Relaxed structures from a DFT study of interstitial H in amorphous In-Ga-Zn oxide (In:Ga:Zn = 2:3:1)

They can include metastable forms and reference structures, such as a clean host or a free molecule. Learned potentials proposed many of the starting structures, and made any amorphous part.

A periodic cell (Ga36HIn24O102Zn12, charge -1), relaxed in HSE06:
175
Lattice="13.1329 0 0 0 13.1329 0 0 0 13.1329" pbc="T T T"
In 2.349 3.412 0.117
O 9.509 3.737 0.265
O 3.835 1.991 0.355
Ga 9.914 1.919 0.462
Ga 5.048 9.594 0.477
Ga 4.02 12.547 0.461
In 7.427 3.732 0.594
In 7.472 7.227 0.627
O 12.551 9.081 0.574
O 10.315 11.494 0.611
O 0.394 0.009 0.682
O 11.579 5.47 0.681
Ga 12.776 1.649 0.813
Zn 3.051 6.992 0.846
Ga 7.085 0.039 0.904
O 3.635 5.129 0.964
In 8.284 10.318 1.008
O 8.206 1.51 1.207
In 12.649 7.16 1.201
O 6.572 8.987 1.324
O 2.059 10.7 1.263
O 4.954 11.233 1.311
O 0.696 2.987 1.428
O 11.13 1.008 1.628
O 3.841 8.598 1.598
Ga 10.001 4.934 1.679
O 9.14 6.623 1.74
O 5.789 3.227 1.882
O 3.345 0.125 2.023
Ga 4.424 1.716 2.091
Ga 10.906 12.333 2.089
O 0.915 5.955 2.158
O 6.103 6.437 2.179
O 7.553 11.87 2.156
In 1.463 12.444 2.342
O 5.954 0.697 2.496
O 8.243 4.223 2.547
Zn 13.003 4.327 2.672
Ga 2.801 9.821 2.733
O 9.33 9.781 2.722
In 4.578 4.739 2.815
O 12.405 11.253 2.877
Zn 5.201 8.003 3.009
O 11.085 4.399 3.073
O 11.827 7.872 3.081
Zn 9.867 7.969 3.07
O 1.396 8.603 3.137
In 7.252 2.298 3.227
O 3.471 2.815 3.207
In 5.661 11.765 3.238
Ga 1.708 6.8 3.57
Ga 12.862 9.366 3.575
O 9.902 12.406 3.618
In 7.545 5.911 3.658
O 3.492 6.392 3.712
O 4.325 10.119 3.804
H 12.464 11.661 3.773
O 1.009 0.652 3.919
O 1.914 11.101 3.945
Ga 1.944 2.257 4.117
Ga 8.781 10.87 4.08
O 0.95 3.763 4.207
O 8.893 2.077 4.361
O 5.841 4.929 4.446
O 8.717 7.384 4.507
O 6.98 10.726 4.584
Ga 10.046 0.756 4.708
O 4.545 12.626 4.83
In 10.262 3.778 4.871
O 5.675 7.872 4.891
O 11.418 2.033 5.013
O 6.144 2.371 5.075
O 0.791 6.473 5.095
Zn 12.152 7.297 5.238
Ga 3.31 11.289 5.214
O 12.375 9.266 5.333
O 8.414 4.703 5.443
Ga 0.631 12.774 5.505
Ga 5.888 9.556 5.574
O 9.685 10.469 5.65
Ga 1.242 4.79 5.687
In 4.544 6.191 5.668
In 4.575 1.291 5.768
O 2.649 1.945 5.806
O 11.194 5.723 5.852
Ga 6.801 3.858 5.998
Zn 9.333 6.378 6.046
In 11.567 11.302 6.087
O 10.351 0.033 6.363
O 2.941 4.866 6.363
O 4.29 10.167 6.413
O 2.114 12.088 6.463
Zn 8.739 9.163 6.568
Ga 11.357 1.594 6.845
O 0.036 0.835 6.858
O 5.839 5.109 6.949
O 0.368 3.864 7.031
O 6.92 9.412 7.144
Zn 1.412 2.253 7.229
O 10.496 3.389 7.212
O 3.668 7.244 7.261
O 9.436 7.676 7.431
O 7.532 2.655 7.462
Ga 3.669 8.989 7.639
In 11.973 5.026 7.722
O 4.839 1.118 7.813
O 0.541 6.434 7.968
Zn 1.439 11.18 8.049
O 1.915 9.323 8.07
Ga 8.993 3.458 8.289
In 2.587 5.681 8.262
O 12.617 11.547 8.322
O 11.366 1.244 8.636
Ga 6.299 1.879 8.644
O 8.335 5.132 8.627
Ga 12.919 0.247 8.769
Ga 0.847 8.039 8.766
In 6.285 5.524 8.869
Ga 6.612 9.053 8.909
O 1.412 1.394 9.019
Ga 9.036 6.8 8.975
O 10.856 5.967 9.128
In 3.475 0.365 9.231
O 4.764 9.038 9.165
O 5.842 3.518 9.405
O 2.434 3.892 9.413
O 7.187 7.366 9.375
O 12.511 8.742 9.582
O 4.368 5.8 9.699
O 2.135 11.974 9.718
O 7.077 0.712 9.91
O 4.77 11.931 9.86
O 9.292 2.797 9.992
O 1.989 7.068 10.026
Zn 12.197 10.697 10.046
Ga 4.153 3.759 10.087
O 7.565 10.169 10.07
O 12.531 3.524 10.24
Ga 11.482 7.337 10.154
Ga 1.149 2.837 10.268
O 9.741 7.885 10.363
O 4.155 1.82 10.508
O 12.489 0.192 10.633
In 11.175 1.885 10.568
In 3.929 7.815 10.616
Ga 3.517 10.985 10.863
Ga 8.079 1.821 10.961
Ga 8.961 9.392 11.026
In 6.42 11.8 11.033
O 10.379 10.643 11.095
O 2.639 9.419 11.208
O 12.444 6.508 11.447
Ga 1.15 6.459 11.534
O 0.052 10.944 11.748
In 1.027 12.925 11.767
O 9.555 1.019 11.887
O 1.417 1.967 11.861
O 4.319 3.959 11.902
O 5.109 10.214 11.893
Zn 9.663 12.234 11.988
Ga 5.06 1.958 12.099
O 6.836 2.569 12.08
O 1.228 4.715 12.06
In 12.225 4.451 12.156
O 2.947 12.228 12.184
O 4.519 7.183 12.447
O 7.813 11.923 12.578
O 11.664 2.443 12.661
Ga 4.969 5.435 12.73
O 8.587 8.823 12.723
O 5.6 0.196 12.781
O 6.807 5.503 12.767
In 1.29 9.624 12.807
Zn 11.561 10.36 12.78
O 1.474 7.493 13.006

A periodic cell (Ga36HIn24O102Zn12, charge -1), relaxed in r2SCAN:
175
Lattice="13.1329 0 0 0 13.1329 0 0 0 13.1329" pbc="T T T"
O 4.161 2.162 0.304
O 12.533 8.944 0.304
Ga 9.983 1.843 0.424
O 9.487 3.693 0.416
Ga 5.052 9.219 0.35
In 7.4 3.491 0.489
Ga 3.904 12.174 0.522
In 7.553 7.057 0.566
O 0.504 0.213 0.653
O 10.204 11.295 0.651
Ga 7.095 13.052 0.837
O 11.782 5.342 0.852
O 3.755 5.114 1.008
In 8.265 10.2 1.039
O 8.215 1.412 1.084
Ga 12.732 1.753 1.073
Zn 2.762 6.764 1.192
In 12.516 7.25 1.327
O 2.059 10.677 1.332
O 4.855 10.867 1.34
O 11.066 0.682 1.407
O 6.571 8.783 1.365
O 1.165 2.914 1.493
O 9.216 6.512 1.746
O 3.857 8.356 1.706
O 3.311 0.065 1.934
Ga 10.167 4.823 1.856
Ga 4.473 1.575 2.015
O 6.148 3.201 2.102
O 7.5 11.764 2.118
Ga 10.967 12.113 2.137
O 11.772 2.959 2.243
O 6.272 6.242 2.202
O 1.034 6.305 2.201
O 5.974 0.589 2.406
In 1.288 12.429 2.382
Zn 13.033 4.539 2.51
Ga 2.944 9.716 2.629
O 12.546 11.25 2.643
In 4.728 4.655 2.816
O 9.285 9.695 2.792
Zn 5.456 7.901 2.919
H 11.602 2.508 3.097
O 8.85 4.021 3.099
Zn 9.849 7.917 3.101
O 3.651 2.708 3.239
O 11.875 8.143 3.248
In 5.621 11.711 3.215
Ga 1.787 2.506 3.321
In 7.498 1.995 3.351
O 11.269 5.269 3.414
O 1.468 8.874 3.483
O 0.799 0.994 3.6
In 7.688 5.741 3.701
O 9.945 12.289 3.681
O 3.436 6.283 3.807
Ga 1.746 7.031 3.782
Ga 12.866 9.752 3.762
O 4.086 10.326 3.893
O 1.057 4.014 3.998
Ga 8.778 10.818 4.143
O 1.799 11.836 4.42
O 5.869 4.956 4.518
O 8.769 7.29 4.546
Ga 9.532 0.803 4.555
Zn 11.95 6.714 4.646
O 6.946 10.678 4.568
O 10.94 2.15 4.764
O 5.636 7.925 4.825
In 10.238 4.106 4.927
O 4.673 12.701 4.869
O 6.196 2.391 5.061
O 0.69 6.525 5.165
Ga 1.273 0.246 5.378
Ga 3.388 11.439 5.365
In 4.452 1.474 5.538
O 12.593 10.184 5.477
Ga 1.141 4.795 5.637
In 4.56 6.221 5.64
Ga 5.915 9.545 5.625
O 2.397 1.752 5.657
O 8.334 4.759 5.683
O 9.625 10.525 5.765
Ga 6.707 3.882 6.06
O 11.082 5.772 6.074
O 10.107 0.191 6.24
Zn 9.233 6.488 6.234
In 11.407 11.643 6.212
O 12.856 0.352 6.413
O 2.772 4.609 6.5
O 4.334 10.181 6.457
Ga 11.274 1.663 6.612
O 0.152 3.704 6.793
Zn 8.798 9.264 6.785
O 2.47 12.324 6.893
O 5.662 5.069 7.035
O 3.474 7.251 7.067
Zn 1.879 2.784 7.24
O 10.434 3.394 7.154
O 6.921 9.314 7.174
O 7.469 2.649 7.453
O 4.727 1.32 7.65
O 9.403 7.741 7.627
Ga 3.615 8.97 7.602
In 11.989 4.942 7.848
O 0.546 6.32 8.041
O 1.85 9.303 8.029
Zn 1.333 11.142 7.976
Ga 8.943 3.451 8.236
In 2.649 5.727 8.322
O 12.519 11.546 8.27
O 11.481 1.345 8.412
Ga 12.949 0.262 8.556
Ga 6.216 1.856 8.597
O 1.362 1.425 8.667
O 8.291 5.107 8.68
In 3.371 0.2 8.792
Ga 0.812 7.992 8.765
In 6.235 5.506 8.949
Ga 6.575 8.964 8.935
Ga 9.019 6.748 9.114
O 4.728 8.973 9.096
O 2.458 3.764 9.234
O 10.836 5.912 9.241
O 5.808 3.488 9.448
O 7.174 7.32 9.502
O 12.498 8.734 9.603
O 4.338 5.971 9.662
O 1.98 12.023 9.71
O 7.006 0.629 9.801
O 4.683 11.893 9.773
O 9.283 2.713 9.909
O 1.965 7.074 10.044
O 7.547 10.113 10.048
Zn 12.189 10.717 10.041
Ga 1.105 2.727 10.065
Ga 4.106 3.531 10.088
O 12.545 3.542 10.108
Ga 11.484 7.33 10.215
O 4.133 1.642 10.413
In 11.188 1.862 10.445
O 12.55 0.269 10.455
O 9.741 7.831 10.486
In 3.915 7.893 10.694
Ga 3.353 11.048 10.739
Ga 8.091 1.664 10.847
Ga 8.95 9.38 11.037
In 6.321 11.637 11.013
O 2.526 9.463 11.065
O 10.356 10.638 11.061
O 12.428 6.501 11.534
Ga 1.156 6.491 11.589
O 1.553 1.986 11.656
O 9.605 0.968 11.797
O 4.047 4.23 11.758
O 5.031 10.071 11.837
O 13.124 11.021 11.774
In 0.985 13.007 11.758
Ga 5.083 1.534 11.968
O 6.791 2.334 11.979
In 12.248 4.429 12.123
O 1.198 4.757 12.147
Zn 9.659 12.194 12.065
O 2.846 12.111 12.203
O 4.846 7.356 12.467
O 7.788 11.857 12.517
O 11.741 2.443 12.646
O 6.794 5.325 12.735
Ga 4.946 5.513 12.701
O 8.529 8.749 12.714
In 1.296 9.66 12.755
Zn 11.535 10.367 12.776
O 5.496 13.023 12.774
O 1.731 7.57 12.927
In 2.495 3.374 13.041

A periodic cell (Ga36HIn24O102Zn12, charge -1), relaxed in HSE06:
175
Lattice="13.1329 0 0 0 13.1329 0 0 0 13.1329" pbc="T T T"
O 4.187 2.183 0.308
O 12.528 8.905 0.276
Ga 5.041 9.216 0.346
Ga 9.981 1.841 0.426
O 9.488 3.688 0.436
In 7.41 3.497 0.489
Ga 3.916 12.177 0.505
In 7.572 7.064 0.578
O 0.492 0.205 0.662
O 10.205 11.286 0.656
Ga 7.089 13.061 0.827
O 11.801 5.343 0.851
O 3.78 5.132 1.017
In 8.262 10.204 1.043
O 8.209 1.408 1.071
Ga 12.728 1.748 1.072
Zn 2.753 6.765 1.182
O 6.567 8.783 1.339
O 2.013 10.654 1.34
O 11.055 0.68 1.41
In 12.506 7.249 1.351
O 4.809 10.856 1.354
O 1.175 2.909 1.467
O 9.263 6.542 1.693
O 3.855 8.355 1.707
Ga 10.174 4.848 1.849
O 3.295 0.061 1.907
Ga 4.448 1.555 2.01
O 6.199 3.232 2.121
O 7.452 11.755 2.084
Ga 10.955 12.116 2.14
O 1.037 6.334 2.209
O 6.3 6.255 2.214
O 11.806 2.938 2.263
O 5.96 0.598 2.413
In 1.281 12.423 2.382
Zn 13.036 4.54 2.512
Ga 2.947 9.722 2.619
O 12.531 11.259 2.658
In 4.738 4.65 2.814
O 9.253 9.705 2.805
Zn 5.464 7.904 2.914
H 11.626 2.496 3.114
O 8.879 4.058 3.101
Zn 9.838 7.927 3.083
O 3.648 2.726 3.195
O 11.872 8.156 3.246
In 5.612 11.707 3.211
Ga 1.793 2.514 3.28
In 7.464 1.984 3.365
O 11.287 5.269 3.402
O 1.476 8.883 3.503
O 0.835 0.997 3.595
In 7.679 5.715 3.707
O 9.902 12.303 3.663
O 3.442 6.288 3.825
Ga 1.759 7.043 3.791
Ga 12.873 9.76 3.768
O 4.082 10.333 3.888
O 1.078 4.011 3.984
Ga 8.78 10.821 4.168
O 1.799 11.843 4.418
O 5.862 4.961 4.513
O 8.766 7.26 4.508
Ga 9.53 0.816 4.553
Zn 11.967 6.708 4.631
O 6.946 10.698 4.575
O 10.923 2.163 4.771
O 5.646 7.948 4.827
In 10.231 4.114 4.908
O 4.675 12.69 4.867
O 6.167 2.398 5.076
O 0.698 6.509 5.158
Ga 1.285 0.255 5.375
Ga 3.383 11.434 5.362
O 12.576 10.198 5.473
In 4.468 1.432 5.588
Ga 1.154 4.781 5.623
In 4.586 6.25 5.631
Ga 5.915 9.565 5.632
O 2.427 1.734 5.678
O 8.332 4.747 5.684
O 9.63 10.546 5.788
O 11.065 5.775 6.046
Ga 6.706 3.882 6.067
O 10.121 0.194 6.226
Zn 9.225 6.503 6.207
In 11.421 11.657 6.228
O 12.864 0.357 6.408
O 4.316 10.159 6.448
O 2.754 4.584 6.524
Ga 11.271 1.671 6.616
O 0.139 3.712 6.776
Zn 8.788 9.318 6.84
O 2.483 12.314 6.894
O 5.679 5.097 7.019
O 3.478 7.234 7.063
Zn 1.862 2.779 7.24
O 10.434 3.398 7.159
O 6.907 9.363 7.193
O 7.464 2.659 7.465
O 9.361 7.744 7.611
Ga 3.604 8.953 7.598
O 4.747 1.282 7.676
In 11.981 4.969 7.796
O 0.545 6.317 8.031
O 1.844 9.286 8.027
Zn 1.351 11.136 7.982
Ga 8.945 3.457 8.241
In 2.637 5.715 8.313
O 12.531 11.556 8.277
O 11.484 1.337 8.412
Ga 12.957 0.268 8.561
Ga 6.221 1.861 8.614
O 1.37 1.421 8.671
O 8.279 5.099 8.709
In 3.385 0.186 8.812
Ga 0.802 7.982 8.759
In 6.221 5.504 8.938
Ga 6.554 8.963 8.941
Ga 9.003 6.747 9.096
O 4.709 8.957 9.1
O 10.833 5.923 9.188
O 2.447 3.768 9.26
O 5.785 3.498 9.431
O 7.154 7.314 9.473
O 4.322 5.962 9.643
O 12.485 8.711 9.598
O 2.006 12.012 9.708
O 7.02 0.645 9.808
O 4.695 11.894 9.795
O 9.296 2.704 9.905
O 1.947 7.065 10.039
Zn 12.187 10.697 10.04
Ga 1.11 2.707 10.078
Ga 4.097 3.541 10.098
O 7.539 10.094 10.059
O 12.554 3.512 10.151
Ga 11.47 7.306 10.205
O 4.147 1.652 10.423
In 11.195 1.861 10.442
O 12.575 0.291 10.459
O 9.728 7.815 10.476
In 3.882 7.867 10.679
Ga 3.365 11.041 10.757
Ga 8.108 1.668 10.853
Ga 8.95 9.365 11.04
In 6.328 11.625 11.018
O 2.54 9.458 11.084
O 10.352 10.625 11.062
O 12.421 6.457 11.499
Ga 1.141 6.481 11.586
O 1.575 1.972 11.664
O 9.619 0.967 11.794
O 4.061 4.241 11.767
O 13.122 11.012 11.776
In 0.98 13 11.776
O 5.028 10.11 11.859
Ga 5.102 1.55 11.971
O 6.807 2.351 11.977
In 12.276 4.408 12.143
Zn 9.657 12.187 12.066
O 1.21 4.757 12.167
O 2.834 12.105 12.209
O 4.827 7.364 12.441
O 7.784 11.87 12.504
O 11.738 2.443 12.662
Ga 4.955 5.529 12.709
O 8.534 8.76 12.721
O 6.798 5.342 12.761
In 1.287 9.646 12.752
Zn 11.529 10.344 12.779
O 5.497 13.037 12.782
O 1.731 7.564 12.906
In 2.51 3.366 13.03

A periodic cell (Ga36In24O102Zn12), relaxed in r2SCAN:
174
Lattice="13.1329 0 0 0 13.1329 0 0 0 13.1329" pbc="T T T"
In 7.353 3.601 0.237
O 4.031 2.048 0.273
Ga 9.954 1.883 0.429
O 9.41 3.709 0.374
Ga 5.024 9.15 0.392
Ga 3.769 12.132 0.532
In 7.58 7.057 0.643
O 12.495 9.159 0.581
O 10.174 11.373 0.587
O 11.515 5.651 0.65
O 0.335 0.287 0.806
Ga 7.043 13.07 0.773
O 3.686 5.11 1
In 8.227 10.217 0.99
O 8.181 1.419 1.143
Zn 2.737 6.791 1.133
Ga 12.661 1.925 1.218
In 12.583 7.297 1.292
O 4.773 10.83 1.289
O 6.561 8.773 1.391
O 2.03 10.772 1.366
O 10.997 0.84 1.611
O 1.234 2.878 1.633
O 6.053 3.355 1.821
Ga 10.306 4.705 1.828
O 3.805 8.354 1.76
O 3.276 0.013 1.994
Ga 4.368 1.54 1.985
O 11.728 3.323 1.992
O 9.088 6.388 1.974
O 7.402 11.766 2.042
Ga 10.98 12.155 2.019
O 6.263 6.253 2.241
O 1.003 6.255 2.251
O 5.948 0.672 2.377
In 1.223 12.487 2.486
Ga 2.914 9.75 2.636
Zn 13.074 4.536 2.652
O 9.266 9.695 2.733
In 4.721 4.721 2.786
O 12.45 11.354 2.833
Zn 5.414 7.891 2.942
In 7.347 2.261 3.037
O 8.861 3.791 3.171
Zn 9.866 7.926 3.16
In 5.585 11.725 3.155
O 3.735 2.69 3.301
O 11.866 8.149 3.303
O 11.218 5.338 3.45
Ga 1.844 2.521 3.482
O 1.449 8.871 3.452
O 9.706 12.397 3.463
O 0.805 1.029 3.734
In 7.767 5.778 3.713
O 3.464 6.265 3.832
Ga 1.771 7.025 3.783
Ga 12.847 9.732 3.798
O 4.093 10.334 3.88
O 1.116 4.049 4.114
Ga 8.733 10.806 4.085
Ga 10.349 0.541 4.504
O 5.94 4.865 4.484
O 6.921 10.675 4.501
O 1.804 11.843 4.466
Zn 12 6.726 4.693
O 8.794 7.404 4.707
O 11.108 2.111 4.84
O 5.64 7.892 4.83
O 4.704 12.721 4.822
In 10.349 4.049 4.905
O 6.475 2.282 4.958
O 0.747 6.576 5.214
Ga 3.427 11.461 5.344
In 4.586 1.514 5.441
Ga 1.366 0.279 5.469
O 2.52 1.802 5.646
O 8.439 4.765 5.619
Ga 5.902 9.542 5.577
O 12.722 10.086 5.563
O 9.659 10.426 5.635
Ga 1.191 4.864 5.742
In 4.6 6.156 5.657
Ga 6.832 3.854 6.004
O 11.219 5.678 6.107
O 10.409 0.025 6.229
Zn 9.389 6.354 6.31
Zn 8.747 8.912 6.313
O 4.359 10.208 6.437
In 11.413 11.332 6.433
O 13.038 0.476 6.587
O 2.843 4.65 6.562
Ga 11.457 1.656 6.737
O 0.232 3.695 6.857
O 2.527 12.36 6.874
O 5.754 5.009 6.998
O 3.566 7.249 7.088
O 6.989 9.272 7.051
O 10.501 3.33 7.159
Zn 1.98 2.805 7.259
O 7.532 2.65 7.408
O 4.778 1.352 7.571
O 9.502 7.744 7.583
Ga 3.68 8.977 7.586
Zn 1.337 11.12 7.839
In 12.085 4.894 7.952
O 0.64 6.317 8.115
O 1.929 9.32 8.065
Ga 9.001 3.428 8.238
O 12.532 11.522 8.288
In 2.753 5.775 8.404
O 11.489 1.271 8.511
Ga 6.259 1.869 8.542
Ga 13.047 0.259 8.643
O 8.348 5.103 8.606
In 3.386 0.25 8.74
O 1.429 1.494 8.722
Ga 0.888 8.008 8.804
Ga 6.68 8.966 8.817
In 6.287 5.499 8.922
O 4.832 9.022 9.036
Ga 9.063 6.76 9.06
O 10.86 5.914 9.222
O 2.51 3.822 9.289
O 5.854 3.48 9.439
O 7.236 7.324 9.427
O 12.54 8.767 9.569
O 1.861 12.088 9.56
O 7.022 0.614 9.7
O 4.446 6.025 9.728
O 4.564 11.891 9.844
O 9.278 2.704 9.923
O 7.563 10.108 10.011
Ga 1.139 2.792 10.098
Ga 4.159 3.509 10.099
O 12.57 3.6 10.091
O 2.08 7.17 10.109
Zn 12.234 10.721 10.066
Ga 11.51 7.357 10.153
O 4.12 1.622 10.37
O 12.555 0.273 10.511
In 11.205 1.898 10.495
O 9.766 7.828 10.46
In 4.058 8.066 10.712
Ga 3.071 11.181 10.657
Ga 8.077 1.601 10.798
Ga 8.93 9.34 11.014
O 10.341 10.611 11.046
In 6.22 11.485 11.031
O 2.546 9.544 11.197
O 12.495 6.543 11.429
Ga 1.197 6.541 11.591
O 1.502 2.053 11.715
O 9.563 0.965 11.83
O 4.09 4.138 11.791
O 5.196 9.79 11.817
O 13.093 11.061 11.806
In 0.85 13.129 11.943
Ga 5.003 1.456 11.957
O 6.75 2.215 11.957
Zn 9.602 12.185 11.963
In 12.218 4.508 12.155
O 1.189 4.821 12.224
O 2.731 12.216 12.188
O 7.739 11.859 12.466
O 11.692 2.467 12.59
O 6.742 5.466 12.637
O 4.548 7.317 12.576
Ga 4.877 5.521 12.666
O 8.56 8.725 12.724
Zn 11.449 10.31 12.716
In 1.228 9.722 12.831
O 5.417 12.953 12.771
In 2.46 3.407 13.107
O 1.477 7.609 13.056
